Relaxed structures: Y2Pt6P

Films of Y2Pt6P were cut with (0001) or (10-11) faces. Each has the bulk's composition, and bare surfaces. Indices refer to the conventional cell of the ordered crystal (R-3m). The in-plane lattice was held at the bulk's, and all atoms relaxed.

The (10-11) surface of Y2Pt6P (R-3m), 14.0 Å film, relaxed in r2SCAN:
27
Lattice="6.5688 -0.0007 0 -2.412 5.087 0 0 0 24.9225" pbc="T T F"
Pt 1.736 2.322 6.501
Y 3.764 4.9 6.522
Pt 0.484 4.961 6.501
Pt 4.361 2.068 6.899
P -0.17 3.034 7.586
Pt 1.812 3.974 8.845
Y 2.37 1.124 9.024
Pt 5.913 1.215 9.05
Pt 4.683 3.809 9.05
Pt 4.277 0.459 11.182
Pt 3.062 3.021 11.182
Y -0.026 3.103 11.19
Pt 0.495 0.235 11.415
P 2.411 1.143 12.461
Pt 4.328 2.052 13.508
Pt 0.546 1.828 13.74
Y 2.437 4.271 13.733
Pt -0.652 4.353 13.74
Pt 5.479 1.071 15.873
Y 2.453 1.163 15.899
Pt 4.297 3.564 15.873
Pt 0.599 3.399 16.078
P 2.581 4.339 17.337
Pt 0.462 0.219 18.024
Pt 1.927 2.412 18.421
Y 5.216 2.473 18.4
Pt 0.675 5.052 18.421

The (10-11) surface of Y2Pt6P (R-3m), 14.0 Å film, relaxed in PBEsol:
27
Lattice="6.5261 0.0002 0 -2.3957 5.0525 0 0 0 24.9225" pbc="T T F"
Pt 1.734 2.311 6.535
Pt 0.49 4.932 6.535
Y 3.754 4.874 6.561
Pt 4.334 2.055 6.947
P -0.156 3.02 7.635
Pt 1.813 3.954 8.861
Y 2.352 1.115 9.051
Pt 5.869 1.203 9.076
Pt 4.646 3.782 9.076
Pt 4.255 0.459 11.187
Pt 3.048 3.004 11.187
Y -0.018 3.086 11.198
Pt 0.486 0.231 11.424
P 2.396 1.136 12.461
Pt 4.306 2.042 13.499
Pt 0.537 1.813 13.735
Y 2.414 4.239 13.725
Pt -0.652 4.32 13.735
Pt 5.449 1.069 15.846
Pt 4.276 3.542 15.846
Y 2.44 1.157 15.871
Pt 0.583 3.371 16.062
P 2.552 4.304 17.288
Pt 0.458 0.217 17.975
Pt 1.906 2.392 18.388
Y 5.169 2.451 18.361
Pt 0.662 5.014 18.388
